Relaxed structures: SrSnO3/PbZr0.75Sn0.25O3 on PrScO3(001)

Each layer is strained to the substrate's lattice, and an alloy is one ordered cell. In a superlattice, the layers' middles were held while the interfaces relaxed.

Bulk SrSnO3, strained in its (001) plane, started from a⁻a⁻c⁻ tilts (SrSnO3), relaxed in r2SCAN:
{"group": "C2/c", "cell": {"a": 9.894, "b": 5.708, "c": 5.708, "beta": 124.62}, "sites": [["O", "4e", 0, 0.2988, 0.25], ["O", "8f", 0.2274, 0.0414, 0.1862], ["Sn", "4d", 0.25, 0.25, 0.5], ["Sr", "4e", 0, 0.2534, 0.75]]}

Bulk PbZr0.75Sn0.25O3, strained in its (001) plane, started from a⁻a⁻c⁺ tilts (PbZr0.75Sn0.25O3), relaxed in r2SCAN:
{"group": "P-1", "cell": {"a": 5.708, "b": 5.708, "c": 8.395, "alpha": 90.01, "beta": 90.02, "gamma": 90.0}, "sites": [["O", "2i", 0.0565, 0.0071, 0.2498], ["O", "2i", 0.1955, 0.3044, 0.9749], ["O", "2i", 0.2157, 0.2883, 0.5277], ["O", "2i", 0.2894, 0.7847, 0.5273], ["O", "2i", 0.3043, 0.8038, 0.974], ["O", "2i", 0.4425, 0.5089, 0.2513], ["Pb", "2i", 0.0028, 0.4839, 0.2515], ["Pb", "2i", 0.4969, 0.9827, 0.2523], ["Sn", "1h", 0.5, 0.5, 0.5], ["Zr", "1a", 0, 0, 0], ["Zr", "1b", 0, 0, 0.5], ["Zr", "1e", 0.5, 0.5, 0]]}

Bulk PbZr0.75Sn0.25O3, strained in its (001) plane, started from a⁻a⁻c⁻ tilts (PbZr0.75Sn0.25O3), relaxed in r2SCAN:
{"group": "P-1", "cell": {"a": 5.708, "b": 5.708, "c": 8.415, "alpha": 90.26, "beta": 90.34, "gamma": 90.0}, "sites": [["O", "2i", 0.0335, 0.9646, 0.2497], ["O", "2i", 0.1908, 0.3094, 0.0005], ["O", "2i", 0.2124, 0.7083, 0.526], ["O", "2i", 0.296, 0.2086, 0.4989], ["O", "2i", 0.3058, 0.8054, 0.9758], ["O", "2i", 0.4645, 0.5357, 0.2513], ["Pb", "2i", 0.0118, 0.5106, 0.2473], ["Pb", "2i", 0.4909, 0.9905, 0.2563], ["Sn", "1h", 0.5, 0.5, 0.5], ["Zr", "1a", 0, 0, 0], ["Zr", "1b", 0, 0, 0.5], ["Zr", "1e", 0.5, 0.5, 0]]}

A superlattice of the two layers (72 O, 11 Pb, 16 Sn, 13 Sr and 8 Zr atoms), relaxed in r2SCAN:
120
Lattice="5.708 0 0 0 5.708 0 0.1043 -0.1356 49.4875" pbc="T T T"
Zr 5.702 0.018 0.027
Sn 2.869 2.868 0.032
O 4.008 1.18 0.167
O 4.522 4.026 0.235
O 0.265 0.122 2.121
Pb 2.815 0.084 2.084
O 2.566 2.657 2.119
Pb 0.066 2.819 2.163
O 4.05 4.482 3.995
O 4.525 1.664 4.149
Sn 2.867 2.84 4.209
Zr 0.022 5.687 4.207
O 1.187 3.978 4.258
O 1.691 1.185 4.429
Pb 5.682 2.87 6.266
O 3.092 3.007 6.3
O 5.524 5.494 6.317
Pb 2.947 5.61 6.334
O 1.148 1.697 8.211
O 3.98 1.04 8.419
Zr 2.892 2.805 8.415
O 1.804 4.569 8.411
Zr 0.038 5.659 8.415
O 4.636 3.912 8.619
Pb 2.841 0.006 10.496
O 0.25 0.13 10.517
O 2.697 2.59 10.53
Pb 0.102 2.74 10.572
O 4.099 4.423 12.404
O 4.574 1.616 12.613
Sn 2.911 2.78 12.623
O 1.248 3.945 12.632
Zr 0.057 5.634 12.623
O 1.723 1.137 12.841
Pb 5.72 2.82 14.673
O 3.124 2.97 14.715
O 5.572 5.431 14.729
Pb 2.981 5.554 14.749
O 1.181 1.656 16.644
Zr 2.929 2.762 16.83
O 1.848 4.529 16.8
Zr 0.077 5.608 16.832
O 4.028 1.004 16.85
O 4.679 3.862 17.031
O 0.312 0.043 18.933
Pb 2.871 -0.044 18.94
O 2.71 2.592 18.946
Pb 0.144 2.687 18.961
O 4.615 1.575 20.937
O 4.106 4.403 20.879
Sn 2.948 2.732 21.033
Zr 0.082 5.588 21.044
O 1.306 3.921 21.134
O 1.785 1.068 21.247
O 3.256 2.762 23.113
Pb 5.751 2.75 23.107
O 5.544 5.512 23.126
Sr 2.968 5.591 23.131
O 1.313 1.488 24.92
O 1.773 4.376 24.97
Sn 2.941 2.702 25.159
Sn 0.107 5.545 25.165
O 4.156 1.056 25.363
O 4.589 3.92 25.427
O 0.447 -0.058 27.194
Sr 0.077 2.556 27.191
O 2.6 2.757 27.193
Sr 2.978 5.416 27.187
O 4.182 1.086 28.948
O 4.581 3.941 28.939
Sn 2.958 2.71 29.221
Sn 0.097 5.566 29.223
O 1.331 1.479 29.501
O 1.725 4.335 29.487
Sr 2.925 0.012 31.245
O 3.331 2.644 31.248
Sr 0.133 2.866 31.248
O 5.435 5.491 31.249
O 1.338 1.483 32.992
O 1.724 4.337 32.992
Sn 2.958 2.718 33.275
Sn 0.104 5.572 33.275
O 4.192 1.1 33.558
O 4.578 3.954 33.558
O 0.482 -0.062 35.301
Sr 5.781 2.567 35.301
O 2.581 2.792 35.301
Sr 2.989 5.421 35.301
O 4.192 1.1 37.045
O 4.578 3.954 37.045
Sn 2.958 2.718 37.328
Sn 0.104 5.572 37.328
O 1.338 1.483 37.611
O 1.724 4.337 37.611
Sr 2.927 0.016 39.354
O 3.336 2.644 39.354
Sr 0.135 2.87 39.354
O 5.435 5.498 39.354
O 1.339 1.483 41.094
O 1.726 4.337 41.098
Sn 2.96 2.718 41.38
Sn 0.105 5.572 41.378
O 4.193 1.099 41.662
O 4.581 3.953 41.662
O 0.482 -0.057 43.402
Sr 5.786 2.566 43.404
O 2.586 2.787 43.405
Sr 2.992 5.421 43.409
O 4.587 3.947 45.147
O 4.19 1.094 45.171
Sn 2.961 2.72 45.434
Sn 0.11 5.569 45.423
O 1.34 1.485 45.71
O 1.735 4.342 45.701
O 5.502 5.493 47.45
Sr 2.941 0.014 47.458
O 3.313 2.681 47.462
Sr 0.13 2.86 47.451
O 1.336 1.522 49.24
O 1.775 4.361 49.337
